Relaxed structures from a DFT study of the Σ73 (981)[-111] symmetric tilt grain boundary in bcc Mo

They can include metastable forms and reference structures, such as a clean host or a free molecule. Learned potentials proposed many of the starting structures, and made any amorphous part.

One form of the boundary (Mo144), relaxed in r2SCAN:
144
Lattice="2.7287 0 0 -0.9096 21.9803 0 0 0 37.8089" pbc="T T T"
Mo -0.219 20.646 0.106
Mo 2.486 1.219 0.422
Mo 1.564 3.722 0.744
Mo 0.637 6.282 1.003
Mo -0.27 8.914 1.391
Mo 1.595 11.47 1.738
Mo 0.749 14.008 1.931
Mo -0.147 16.578 2.012
Mo 1.651 19.152 2.129
Mo 0.694 21.736 2.44
Mo 0.626 2.174 2.901
Mo 2.407 4.68 3.092
Mo 1.47 7.253 3.278
Mo 0.651 10.046 3.844
Mo -0.108 12.624 4.185
Mo 1.743 15.211 4.224
Mo 0.819 17.762 4.225
Mo -0.121 20.31 4.35
Mo 2.352 0.614 5.213
Mo 1.412 3.092 5.301
Mo 0.474 5.633 5.383
Mo 2.241 8.181 5.467
Mo 0.019 16.624 6.437
Mo 1.787 19.171 6.353
Mo 0.957 14.083 6.519
Mo 1.897 11.604 6.607
Mo 0.334 9.32 7.47
Mo 0.347 1.634 7.635
Mo 2.198 4.221 7.596
Mo 1.273 6.772 7.595
Mo 0.196 21.036 7.976
Mo 1.016 18.243 8.542
Mo 1.952 15.67 8.728
Mo 0.171 13.165 8.918
Mo 1.149 10.745 9.38
Mo 2.106 8.161 9.69
Mo 0.308 5.588 9.807
Mo 1.203 3.018 9.889
Mo 2.049 0.48 10.082
Mo -0.725 19.904 10.429
Mo 0.183 17.272 10.816
Mo 1.109 14.712 11.076
Mo 2.031 12.209 11.398
Mo 0.236 9.656 11.714
Mo 1.167 7.071 11.94
Mo 2.083 4.492 12.078
Mo 0.241 1.943 12.245
Mo 0.214 21.387 12.498
Mo 1.112 18.827 12.822
Mo 2.035 16.25 13.15
Mo 0.22 13.703 13.462
Mo 1.137 11.155 13.767
Mo 2.049 8.593 14.026
Mo 0.24 6.015 14.216
Mo 1.146 3.449 14.388
Mo 2.047 0.893 14.6
Mo -0.689 20.323 14.885
Mo 0.224 17.767 15.197
Mo 1.14 15.204 15.527
Mo 2.054 12.647 15.839
Mo 0.226 10.097 16.125
Mo 1.128 7.541 16.336
Mo 2.034 4.976 16.508
Mo 0.225 2.397 16.698
Mo 0.227 21.816 16.957
Mo 1.144 19.267 17.262
Mo -0.671 16.72 17.575
Mo 0.252 14.144 17.902
Mo 1.151 11.583 18.226
Mo 2.032 9.047 18.48
Mo 0.191 6.498 18.646
Mo 1.107 3.919 18.784
Mo 2.038 1.334 19.01
Mo -0.666 20.762 19.326
Mo 0.255 18.258 19.648
Mo 1.182 15.698 19.908
Mo 2.089 13.066 20.295
Mo 0.225 10.51 20.642
Mo 1.071 7.972 20.836
Mo 1.966 5.402 20.917
Mo 0.168 2.829 21.034
Mo 1.125 0.245 21.344
Mo 1.193 19.806 21.806
Mo -0.587 17.301 21.997
Mo 0.349 14.728 22.183
Mo 1.168 11.934 22.748
Mo 1 4.219 23.129
Mo 0.076 6.769 23.129
Mo 1.927 9.356 23.09
Mo 1.94 1.67 23.254
Mo -0.533 21.367 24.118
Mo 0.407 18.888 24.205
Mo 1.345 16.347 24.287
Mo -0.422 13.8 24.371
Mo 0.032 2.809 25.258
Mo 1.8 5.357 25.341
Mo 0.862 7.898 25.423
Mo -0.078 10.377 25.511
Mo 1.485 12.66 26.374
Mo 0.546 15.209 26.499
Mo -0.379 17.759 26.5
Mo 1.472 20.346 26.539
Mo 1.623 0.944 26.88
Mo 0.804 3.737 27.446
Mo -0.133 6.311 27.632
Mo 1.648 8.816 27.823
Mo 0.67 11.235 28.285
Mo -0.287 13.819 28.595
Mo 1.511 16.392 28.712
Mo 0.616 18.962 28.793
Mo -0.23 21.5 28.987
Mo 2.544 2.076 29.333
Mo 1.636 4.708 29.721
Mo 0.71 7.268 29.981
Mo -0.212 9.772 30.303
Mo 1.583 12.324 30.618
Mo 0.652 14.909 30.845
Mo -0.264 17.488 30.983
Mo 1.578 20.037 31.149
Mo 1.605 0.593 31.402
Mo 0.707 3.153 31.727
Mo -0.216 5.73 32.054
Mo 1.599 8.277 32.367
Mo 0.682 10.826 32.672
Mo -0.229 13.387 32.931
Mo 1.579 15.966 33.12
Mo 0.673 18.531 33.292
Mo -0.228 21.088 33.504
Mo 2.509 1.657 33.79
Mo 1.595 4.214 34.102
Mo 0.679 6.776 34.432
Mo -0.235 9.333 34.743
Mo 1.593 11.883 35.029
Mo 0.691 14.439 35.241
Mo -0.215 17.005 35.413
Mo 1.594 19.583 35.603
Mo 1.592 0.164 35.861
Mo 0.675 2.713 36.166
Mo 2.49 5.26 36.479
Mo 1.567 7.837 36.806
Mo 0.668 10.397 37.131
Mo -0.213 12.933 37.384
Mo 1.629 15.482 37.55
Mo 0.712 18.061 37.688

One form of the boundary (Mo132), relaxed in r2SCAN:
132
Lattice="2.7287 0 0 -0.9096 21.9803 0 0 0 34.768" pbc="T T T"
Mo 0.717 16.637 0.083
Mo -0.153 19.169 0.272
Mo 1.671 21.735 0.494
Mo 1.642 2.355 0.756
Mo 0.708 4.927 1.071
Mo -0.226 7.488 1.424
Mo 1.575 10.054 1.768
Mo 0.657 12.615 2.046
Mo -0.219 15.147 2.27
Mo 1.649 17.673 2.439
Mo 0.765 20.215 2.597
Mo 0.749 0.816 2.793
Mo 2.539 3.409 3.087
Mo 1.597 5.98 3.445
Mo 0.669 8.521 3.803
Mo -0.264 11.108 4.132
Mo 1.576 13.666 4.428
Mo 0.719 16.192 4.642
Mo -0.144 18.722 4.771
Mo 1.687 21.285 4.876
Mo 1.662 1.888 5.073
Mo 0.704 4.475 5.44
Mo -0.26 6.951 5.872
Mo 1.529 9.516 6.132
Mo 0.628 12.176 6.527
Mo -0.215 14.742 6.847
Mo 1.688 17.287 7.004
Mo 0.807 0.419 7.104
Mo 0.809 19.849 7.052
Mo 2.599 3.001 7.342
Mo 1.496 5.339 8.056
Mo 0.546 7.855 8.231
Mo -0.386 10.459 8.39
Mo 1.564 13.334 8.986
Mo 1.752 1.699 9.246
Mo 0.827 15.948 9.286
Mo -0.036 18.556 9.286
Mo 1.781 21.128 9.258
Mo 2.202 6.249 10.483
Mo 1.326 8.84 10.511
Mo 0.394 11.399 10.559
Mo 0.215 3.663 10.731
Mo 0.932 0.696 11.363
Mo 0.962 20.055 11.479
Mo 1.891 17.47 11.583
Mo 0.101 14.958 11.712
Mo 1.229 12.63 12.512
Mo 2.147 10.061 12.711
Mo 0.306 7.521 12.759
Mo 1.136 4.979 12.898
Mo 1.95 2.416 13.186
Mo -0.802 21.679 13.564
Mo 0.132 19.07 13.758
Mo 1.082 16.529 13.962
Mo 2.051 14.074 14.423
Mo 0.273 11.493 14.781
Mo 1.185 8.934 14.968
Mo 2.051 6.397 15.103
Mo 0.169 3.873 15.298
Mo 1.047 1.306 15.55
Mo 1.06 20.664 15.836
Mo -0.726 18.079 16.084
Mo 0.206 15.551 16.425
Mo 1.147 12.989 16.79
Mo 2.073 10.419 17.088
Mo 0.241 7.87 17.292
Mo 1.102 5.343 17.467
Mo 1.972 2.811 17.656
Mo 0.148 0.245 17.878
Mo 0.177 19.625 18.14
Mo 1.111 17.053 18.455
Mo 2.045 14.492 18.808
Mo 0.244 11.926 19.152
Mo 1.162 9.366 19.43
Mo 2.039 6.834 19.654
Mo 0.17 4.307 19.823
Mo 1.054 1.766 19.981
Mo 1.071 21.165 20.177
Mo -0.72 18.572 20.471
Mo 0.222 16 20.829
Mo 1.151 13.459 21.187
Mo 2.083 10.872 21.516
Mo 0.243 8.314 21.812
Mo 1.1 5.789 22.026
Mo 1.963 3.258 22.155
Mo 0.132 0.696 22.26
Mo 0.157 20.092 22.457
Mo 1.115 17.505 22.824
Mo 2.079 15.029 23.256
Mo 0.29 12.464 23.516
Mo 1.191 9.805 23.911
Mo 2.034 7.238 24.231
Mo 1.01 2.131 24.436
Mo 0.131 4.693 24.388
Mo 1.013 21.562 24.488
Mo -0.78 18.979 24.726
Mo 0.323 16.641 25.44
Mo 1.273 14.126 25.615
Mo 2.205 11.521 25.774
Mo 0.255 8.646 26.37
Mo 0.038 0.853 26.642
Mo 0.067 20.281 26.63
Mo 1.855 3.425 26.67
Mo 0.992 6.033 26.67
Mo 1.425 10.581 27.943
Mo 0.493 13.141 27.895
Mo -0.383 15.731 27.867
Mo 1.604 18.317 28.115
Mo 0.887 21.284 28.747
Mo 0.857 1.926 28.863
Mo -0.072 4.511 28.967
Mo 1.718 7.022 29.096
Mo 0.59 9.351 29.896
Mo -0.328 11.919 30.095
Mo 1.514 14.459 30.143
Mo 0.683 17.001 30.282
Mo -0.131 19.564 30.57
Mo 2.621 0.301 30.948
Mo 1.687 2.911 31.142
Mo 0.737 5.452 31.346
Mo -0.232 7.906 31.807
Mo 1.546 10.487 32.165
Mo 0.634 13.047 32.352
Mo -0.232 15.583 32.487
Mo 1.65 18.108 32.682
Mo 0.773 20.675 32.934
Mo 0.759 1.316 33.22
Mo 2.545 3.901 33.468
Mo 1.614 6.429 33.809
Mo 0.672 8.992 34.174
Mo -0.254 11.562 34.472
Mo 1.578 14.11 34.676

One form of the boundary (Mo140), relaxed in r2SCAN:
140
Lattice="2.7287 0 0 -0.9096 21.9803 0 0 0 36.7692" pbc="T T T"
Mo 1.538 15.659 0.181
Mo 0.6 18.25 0.427
Mo -0.315 20.794 0.661
Mo 2.432 1.333 0.876
Mo 1.539 3.872 1.101
Mo 0.632 6.442 1.411
Mo -0.263 9.002 1.742
Mo 1.582 11.549 2.027
Mo 0.67 14.126 2.237
Mo -0.273 16.732 2.476
Mo 1.507 19.302 2.775
Mo 0.595 21.787 3.044
Mo 0.592 2.327 3.218
Mo 2.42 4.892 3.419
Mo 1.522 7.542 3.8
Mo 0.673 10.096 4.155
Mo -0.187 12.65 4.358
Mo 1.62 15.233 4.494
Mo 0.655 17.841 4.798
Mo -0.336 20.262 5.277
Mo 2.373 0.77 5.41
Mo 1.451 3.303 5.522
Mo 0.526 5.886 5.662
Mo -0.261 8.716 6.258
Mo 1.707 11.291 6.585
Mo 0.806 13.865 6.606
Mo -0.134 16.419 6.701
Mo 1.415 18.717 7.631
Mo 0.472 1.781 7.725
Mo 0.48 21.215 7.689
Mo 2.275 4.319 7.773
Mo 1.325 6.844 7.823
Mo 1.804 15.368 8.757
Mo 0.051 12.826 8.868
Mo 1.02 10.355 9.008
Mo 2.162 8.064 9.773
Mo 2.213 0.414 9.993
Mo 1.307 2.978 9.973
Mo 0.376 5.516 9.954
Mo -0.553 19.804 10.054
Mo 0.22 17.234 10.427
Mo 1.058 14.521 10.993
Mo 2.004 11.981 11.234
Mo 0.255 9.532 11.666
Mo 1.22 6.949 12.007
Mo 0.355 1.793 12.23
Mo 2.167 4.363 12.157
Mo 0.329 21.222 12.323
Mo 1.176 18.696 12.538
Mo 2.037 16.168 12.911
Mo 0.223 13.577 13.314
Mo 1.143 11.042 13.657
Mo 2.088 8.468 13.993
Mo 0.305 5.861 14.249
Mo 1.243 3.266 14.406
Mo 2.144 0.711 14.538
Mo -0.619 20.167 14.715
Mo 0.253 17.652 14.996
Mo 1.147 15.114 15.334
Mo 2.061 12.559 15.687
Mo 0.249 9.991 16.006
Mo 1.182 7.396 16.286
Mo 2.132 4.79 16.51
Mo 0.326 2.218 16.705
Mo 0.307 21.662 16.891
Mo 1.185 19.138 17.116
Mo -0.649 16.602 17.409
Mo 0.254 14.055 17.736
Mo 1.156 11.497 18.057
Mo 2.068 8.925 18.328
Mo 0.281 6.322 18.565
Mo 1.219 3.73 18.811
Mo 2.134 1.186 19.046
Mo -0.613 20.647 19.261
Mo 0.28 18.108 19.486
Mo 1.187 15.538 19.796
Mo 2.082 12.978 20.126
Mo 0.237 10.431 20.411
Mo 1.149 7.854 20.622
Mo 2.092 5.249 20.861
Mo 0.312 2.679 21.16
Mo 1.224 0.193 21.428
Mo 1.227 19.654 21.603
Mo -0.601 17.088 21.804
Mo 0.297 14.438 22.185
Mo 1.146 11.884 22.54
Mo 2.006 9.33 22.743
Mo 0.199 6.748 22.879
Mo 1.164 4.139 23.183
Mo 2.155 1.718 23.662
Mo -0.554 21.21 23.795
Mo 0.368 18.677 23.907
Mo 1.293 16.095 24.047
Mo 2.08 13.264 24.643
Mo 1.013 8.115 24.991
Mo 0.112 10.689 24.97
Mo 1.953 5.561 25.086
Mo 0.404 3.263 26.016
Mo 1.339 0.765 26.073
Mo 1.347 20.199 26.11
Mo 0.495 15.137 26.208
Mo -0.456 17.661 26.158
Mo 0.016 6.612 27.142
Mo 1.769 9.155 27.253
Mo 0.799 11.626 27.392
Mo -0.343 13.916 28.158
Mo 1.443 16.464 28.339
Mo 2.372 2.176 28.438
Mo 0.512 19.002 28.358
Mo -0.394 21.566 28.378
Mo 1.599 4.746 28.812
Mo 0.761 7.46 29.378
Mo -0.185 9.999 29.618
Mo 1.564 12.448 30.05
Mo 0.599 15.031 30.391
Mo -0.348 17.617 30.542
Mo 1.464 20.188 30.615
Mo 1.49 0.758 30.707
Mo 0.643 3.284 30.923
Mo -0.218 5.812 31.296
Mo 1.596 8.403 31.699
Mo 0.676 10.938 32.042
Mo -0.269 13.512 32.377
Mo 1.514 16.119 32.633
Mo 0.577 18.714 32.791
Mo -0.325 21.27 32.922
Mo 2.439 1.813 33.1
Mo 1.566 4.328 33.381
Mo 0.672 6.866 33.718
Mo -0.242 9.421 34.071
Mo 1.57 11.989 34.39
Mo 0.637 14.584 34.67
Mo -0.313 17.19 34.895
Mo 1.493 19.762 35.09
Mo 1.512 0.319 35.275
Mo 0.634 2.842 35.501
Mo 2.468 5.379 35.794
Mo 1.565 7.925 36.12
Mo 0.663 10.483 36.441
Mo -0.249 13.055 36.713

One form of the boundary (Mo136), relaxed in r2SCAN:
136
Lattice="2.7287 0 0 -0.9096 21.9803 0 0 0 35.8156" pbc="T T T"
Mo 0.21 21.121 0.036
Mo 0.212 1.705 0.319
Mo 1.983 4.302 0.686
Mo 1.012 6.775 1.105
Mo 0.079 9.305 1.258
Mo 1.89 11.874 1.356
Mo 0.988 14.479 1.491
Mo 0.124 17.153 1.843
Mo -0.694 19.705 2.169
Mo 2.1 0.25 2.36
Mo 1.183 2.853 2.613
Mo 0.069 5.221 3.366
Mo 1.853 7.743 3.491
Mo 0.937 10.32 3.548
Mo 0.026 12.905 3.602
Mo 1.841 15.502 3.691
Mo 1.121 18.408 4.296
Mo 0.38 1.577 4.546
Mo 0.384 20.986 4.583
Mo 0.83 6.241 5.803
Mo -0.044 8.874 5.786
Mo 1.79 11.455 5.793
Mo 0.876 14.004 5.804
Mo -0.046 16.523 5.806
Mo 1.594 3.604 6.105
Mo 2.386 0.776 6.773
Mo -0.299 20.221 6.991
Mo 0.809 17.879 7.679
Mo 1.742 15.302 7.944
Mo 0.833 10.192 8.034
Mo -0.069 12.757 7.999
Mo 1.711 7.625 8.085
Mo -0.17 5.068 8.256
Mo 0.683 2.529 8.624
Mo 0.691 21.899 9.091
Mo 1.645 19.397 9.553
Mo -0.12 16.8 9.939
Mo 1.729 11.629 10.246
Mo 0.818 14.205 10.15
Mo -0.106 9.076 10.328
Mo 0.77 6.544 10.465
Mo 1.639 4.029 10.724
Mo 2.529 1.497 11.083
Mo -0.187 20.927 11.51
Mo 0.76 18.338 11.896
Mo 1.699 15.729 12.207
Mo -0.099 13.138 12.4
Mo 0.81 10.578 12.528
Mo 1.699 8.034 12.666
Mo -0.154 5.507 12.872
Mo 0.73 2.987 13.162
Mo 1.626 0.451 13.511
Mo 1.648 19.855 13.878
Mo -0.14 17.261 14.227
Mo 0.801 14.676 14.5
Mo 1.718 12.115 14.689
Mo -0.106 9.555 14.833
Mo 0.784 7.002 15.023
Mo 1.665 4.466 15.271
Mo 2.546 1.936 15.573
Mo -0.189 21.359 15.887
Mo 0.742 18.772 16.229
Mo 1.697 16.191 16.57
Mo -0.107 13.662 16.835
Mo 0.811 11.105 16.987
Mo 1.716 8.532 17.135
Mo -0.118 5.946 17.376
Mo 0.747 3.395 17.668
Mo 1.609 0.859 17.944
Mo 1.607 20.275 18.227
Mo -0.164 17.678 18.593
Mo 0.807 15.205 19.013
Mo 1.74 12.676 19.166
Mo -0.071 10.106 19.264
Mo 0.831 7.501 19.399
Mo 1.695 4.827 19.751
Mo 2.513 2.275 20.077
Mo -0.281 21.73 20.268
Mo 0.636 19.127 20.52
Mo 1.75 16.759 21.274
Mo -0.034 14.237 21.399
Mo 1.793 9.075 21.51
Mo 0.882 11.66 21.455
Mo -0.022 6.478 21.598
Mo 0.698 3.572 22.204
Mo 1.435 0.994 22.491
Mo 1.439 20.404 22.454
Mo 1.866 5.458 23.714
Mo 0.943 7.976 23.712
Mo 0.029 10.525 23.7
Mo 1.863 13.107 23.694
Mo 0.989 15.739 23.711
Mo 0.225 18.376 24.013
Mo -0.567 21.204 24.68
Mo 2.118 1.76 24.899
Mo 1.01 4.101 25.587
Mo 0.077 6.678 25.851
Mo 1.888 9.224 25.907
Mo 0.986 11.788 25.942
Mo 0.108 14.355 25.993
Mo 1.989 16.912 26.164
Mo 1.136 19.451 26.532
Mo 1.128 0.081 26.998
Mo 0.174 2.583 27.46
Mo 1.939 5.18 27.847
Mo 1.001 7.775 28.058
Mo 0.09 10.351 28.154
Mo 1.925 12.904 28.236
Mo 1.049 15.436 28.373
Mo 0.18 17.951 28.632
Mo -0.71 20.483 28.99
Mo 2.006 1.053 29.418
Mo 1.059 3.642 29.804
Mo 0.12 6.252 30.115
Mo 1.918 8.842 30.308
Mo 1.009 11.403 30.436
Mo 0.12 13.947 30.574
Mo 1.973 16.473 30.779
Mo 1.089 18.993 31.07
Mo 0.193 21.529 31.419
Mo 0.171 2.126 31.785
Mo 1.959 4.72 32.135
Mo 1.018 7.304 32.408
Mo 0.101 9.865 32.597
Mo 1.925 12.425 32.741
Mo 1.035 14.979 32.93
Mo 0.154 17.514 33.178
Mo -0.727 20.044 33.481
Mo 2.008 0.621 33.795
Mo 1.077 3.208 34.137
Mo 0.122 5.789 34.478
Mo 1.926 8.318 34.743
Mo 1.008 10.875 34.895
Mo 0.103 13.449 35.042
Mo 1.937 16.035 35.284
Mo 1.072 18.585 35.575

The cleaved cell (Mo144), relaxed in r2SCAN:
144
Lattice="2.7287 0 0 -0.9096 21.9803 0 0 0 50.8089" pbc="T T F"
Mo -0.689 19.276 6.865
Mo 0.206 16.797 7.07
Mo 1.155 14.276 7.334
Mo 2.045 11.746 7.599
Mo 0.221 9.205 7.845
Mo 1.128 6.654 8.088
Mo 2.024 4.111 8.331
Mo 0.211 1.511 8.577
Mo 0.216 20.932 8.708
Mo 1.17 18.347 9.032
Mo 2.055 15.784 9.316
Mo 0.235 13.225 9.594
Mo 1.132 10.682 9.843
Mo 2.034 8.134 10.087
Mo 0.207 5.578 10.321
Mo 1.126 3.017 10.554
Mo 2.072 0.457 10.802
Mo -0.657 19.883 11.078
Mo 0.243 17.301 11.412
Mo 1.147 14.739 11.684
Mo 2.053 12.184 11.952
Mo 0.22 9.637 12.2
Mo 1.118 7.085 12.437
Mo 2.027 4.522 12.666
Mo 0.211 1.952 12.899
Mo 0.226 21.362 13.167
Mo 1.132 18.804 13.46
Mo -0.668 16.238 13.755
Mo 0.241 13.685 14.042
Mo 1.14 11.137 14.311
Mo 2.03 8.594 14.553
Mo 0.201 6.044 14.772
Mo 1.118 3.481 14.995
Mo 2.042 0.906 15.232
Mo -0.675 20.317 15.517
Mo 0.242 17.752 15.811
Mo 1.153 15.188 16.119
Mo 2.059 12.631 16.412
Mo 0.22 10.091 16.679
Mo 1.104 7.552 16.896
Mo 2.004 4.995 17.086
Mo 0.207 2.412 17.303
Mo 0.225 21.816 17.572
Mo 1.148 19.256 17.878
Mo -0.666 16.704 18.177
Mo 0.254 14.129 18.488
Mo 1.147 11.577 18.8
Mo 2.018 9.051 19.053
Mo 0.17 6.508 19.22
Mo 1.086 3.932 19.37
Mo 2.025 1.338 19.607
Mo -0.672 20.755 19.936
Mo 0.252 18.247 20.254
Mo 1.18 15.686 20.5
Mo 2.082 13.056 20.877
Mo 0.211 10.507 21.223
Mo 1.053 7.971 21.413
Mo 1.949 5.408 21.497
Mo 0.153 2.836 21.621
Mo 1.112 0.246 21.938
Mo 1.184 19.804 22.409
Mo -0.594 17.296 22.594
Mo 0.341 14.722 22.774
Mo 1.156 11.928 23.34
Mo 0.985 4.22 23.716
Mo 0.06 6.77 23.712
Mo 1.913 9.354 23.669
Mo 1.926 1.669 23.844
Mo -0.54 21.368 24.727
Mo 0.395 18.888 24.805
Mo 1.332 16.345 24.885
Mo -0.436 13.795 24.962
Mo 0.019 2.805 25.847
Mo 1.787 5.355 25.924
Mo 0.849 7.898 26.004
Mo -0.086 10.378 26.082
Mo 1.471 12.66 26.965
Mo 0.53 15.21 27.092
Mo -0.395 17.76 27.097
Mo 1.458 20.344 27.14
Mo 1.611 0.938 27.468
Mo 0.796 3.732 28.035
Mo -0.139 6.306 28.215
Mo 1.639 8.814 28.4
Mo 0.657 11.236 28.871
Mo -0.302 13.826 29.188
Mo 1.494 16.398 29.312
Mo 0.599 18.962 29.396
Mo -0.244 21.497 29.586
Mo 2.537 2.066 29.931
Mo 1.635 4.696 30.309
Mo 0.707 7.257 30.555
Mo -0.217 9.765 30.873
Mo 1.57 12.328 31.202
Mo 0.631 14.922 31.439
Mo -0.285 17.499 31.589
Mo 1.564 20.041 31.756
Mo 1.602 0.587 32.009
Mo 0.709 3.139 32.321
Mo -0.212 5.714 32.632
Mo 1.603 8.266 32.931
Mo 0.68 10.826 33.237
Mo -0.247 13.402 33.506
Mo 1.549 15.985 33.723
Mo 0.649 18.542 33.913
Mo -0.235 21.082 34.13
Mo 2.513 1.641 34.397
Mo 1.608 4.197 34.69
Mo 0.697 6.762 34.998
Mo -0.22 9.327 35.292
Mo 1.587 11.896 35.577
Mo 0.664 14.471 35.814
Mo -0.253 17.034 36.037
Mo 1.576 19.584 36.256
Mo 1.595 0.147 36.498
Mo 0.696 2.695 36.767
Mo -0.213 5.248 37.054
Mo 1.587 7.813 37.349
Mo 0.681 10.372 37.642
Mo -0.244 12.942 37.91
Mo 1.572 15.513 38.143
Mo 0.664 18.075 38.372
Mo -0.235 20.627 38.608
Mo 2.508 1.194 38.857
Mo 1.602 3.749 39.125
Mo 0.698 6.311 39.397
Mo -0.202 8.893 39.731
Mo 1.617 11.447 40.007
Mo 0.671 14.008 40.255
Mo -0.248 16.568 40.488
Mo 1.58 19.124 40.722
Mo 0.677 21.672 40.966
Mo 0.69 2.235 41.215
Mo 2.51 4.794 41.493
Mo 1.624 7.356 41.777
Mo 0.671 9.942 42.101
Mo -0.244 12.501 42.232
Mo 1.569 15.102 42.477
Mo 0.673 17.644 42.721
Mo -0.234 20.196 42.964
Mo 2.499 0.756 43.21
Mo 1.609 3.286 43.474
Mo 0.661 5.807 43.739
Mo -0.234 8.286 43.944

The cleaved cell (Mo144), relaxed in r2SCAN:
144
Lattice="2.7287 0 0 -0.9096 21.9803 0 0 0 50.8089" pbc="T T F"
Mo 0.228 16.722 6.557
Mo 1.117 14.249 6.762
Mo 2.061 11.733 7.019
Mo 0.221 9.203 7.276
Mo 1.124 6.657 7.512
Mo 2.04 4.097 7.756
Mo 0.218 1.546 8.005
Mo 0.224 20.927 8.258
Mo 1.136 18.372 8.403
Mo -0.645 15.793 8.729
Mo 0.235 13.234 9.008
Mo 1.14 10.678 9.275
Mo 2.036 8.134 9.513
Mo 0.213 5.581 9.747
Mo 1.124 3.018 9.987
Mo 2.048 0.453 10.23
Mo -0.643 19.875 10.49
Mo 0.262 17.324 10.779
Mo 1.157 14.75 11.111
Mo 2.053 12.192 11.375
Mo 0.225 9.641 11.626
Mo 1.123 7.09 11.861
Mo 2.03 4.53 12.093
Mo 0.218 1.958 12.332
Mo 0.229 21.365 12.579
Mo 1.148 18.8 12.866
Mo 2.051 16.248 13.167
Mo 0.244 13.69 13.458
Mo 1.145 11.145 13.731
Mo 2.034 8.6 13.976
Mo 0.202 6.047 14.195
Mo 1.12 3.483 14.419
Mo 2.051 0.908 14.66
Mo -0.669 20.319 14.93
Mo 0.246 17.76 15.226
Mo 1.16 15.198 15.528
Mo 2.063 12.642 15.828
Mo 0.223 10.101 16.101
Mo 1.107 7.56 16.319
Mo 2.009 5.001 16.508
Mo 0.211 2.416 16.722
Mo 0.233 21.818 16.992
Mo 1.153 19.261 17.292
Mo -0.662 16.71 17.59
Mo 0.256 14.136 17.904
Mo 1.149 11.585 18.219
Mo 2.022 9.059 18.471
Mo 0.174 6.517 18.641
Mo 1.092 3.938 18.791
Mo 2.03 1.343 19.024
Mo -0.666 20.76 19.352
Mo 0.258 18.253 19.668
Mo 1.184 15.695 19.916
Mo 2.087 13.065 20.297
Mo 0.215 10.517 20.641
Mo 1.056 7.979 20.832
Mo 1.952 5.414 20.914
Mo 0.157 2.84 21.038
Mo 1.117 0.251 21.354
Mo 1.19 19.809 21.825
Mo -0.589 17.303 22.009
Mo 0.346 14.731 22.186
Mo 1.156 11.932 22.758
Mo 0.99 4.226 23.131
Mo 0.063 6.776 23.128
Mo 1.913 9.36 23.089
Mo 1.931 1.674 23.259
Mo -0.536 21.375 24.145
Mo 0.401 18.896 24.221
Mo 1.338 16.355 24.301
Mo -0.429 13.808 24.376
Mo 0.023 2.808 25.262
Mo 1.79 5.358 25.339
Mo 0.852 7.901 25.419
Mo -0.086 10.382 25.506
Mo 1.477 12.668 26.376
Mo 0.533 15.219 26.507
Mo -0.391 17.767 26.513
Mo 1.463 20.35 26.557
Mo 1.617 0.942 26.884
Mo 0.801 3.732 27.448
Mo -0.137 6.308 27.628
Mo 1.643 8.816 27.812
Mo 0.661 11.239 28.277
Mo -0.299 13.832 28.597
Mo 1.498 16.405 28.727
Mo 0.604 18.969 28.811
Mo -0.24 21.502 29.001
Mo 2.541 2.069 29.347
Mo 1.642 4.698 29.72
Mo 0.713 7.261 29.964
Mo -0.213 9.768 30.281
Mo 1.573 12.333 30.61
Mo 0.635 14.927 30.854
Mo -0.282 17.505 31.003
Mo 1.568 20.044 31.172
Mo 1.607 0.588 31.425
Mo 0.712 3.138 31.737
Mo -0.208 5.714 32.041
Mo 1.607 8.269 32.339
Mo 0.684 10.83 32.644
Mo -0.243 13.406 32.917
Mo 1.549 15.99 33.135
Mo 0.652 18.544 33.331
Mo -0.232 21.084 33.549
Mo 2.518 1.642 33.81
Mo 1.609 4.199 34.1
Mo 0.7 6.763 34.406
Mo -0.217 9.328 34.697
Mo 1.589 11.895 34.982
Mo 0.662 14.47 35.22
Mo -0.247 17.034 35.458
Mo 1.579 19.586 35.679
Mo 1.595 0.15 35.921
Mo 0.702 2.702 36.176
Mo -0.209 5.256 36.462
Mo 1.589 7.818 36.753
Mo 0.685 10.375 37.045
Mo -0.235 12.949 37.314
Mo 1.588 15.515 37.561
Mo 0.659 18.082 37.782
Mo -0.224 20.628 38.019
Mo 2.496 1.197 38.277
Mo 1.596 3.749 38.533
Mo 0.694 6.316 38.801
Mo -0.2 8.894 39.131
Mo 1.624 11.452 39.409
Mo 0.685 14.003 39.664
Mo -0.263 16.561 39.881
Mo 1.583 19.129 40.139
Mo 0.699 21.692 40.365
Mo 0.684 2.249 40.629
Mo 2.503 4.801 40.897
Mo 1.622 7.365 41.183
Mo 0.666 9.951 41.503
Mo -0.235 12.483 41.643
Mo 1.619 15.091 41.888
Mo 0.749 17.602 42.26
Mo -0.299 20.212 42.505
Mo 2.457 0.768 42.624
Mo 1.591 3.313 42.889
Mo 0.66 5.811 43.144
Mo -0.257 8.301 43.344
Mo 1.589 18.731 44.251
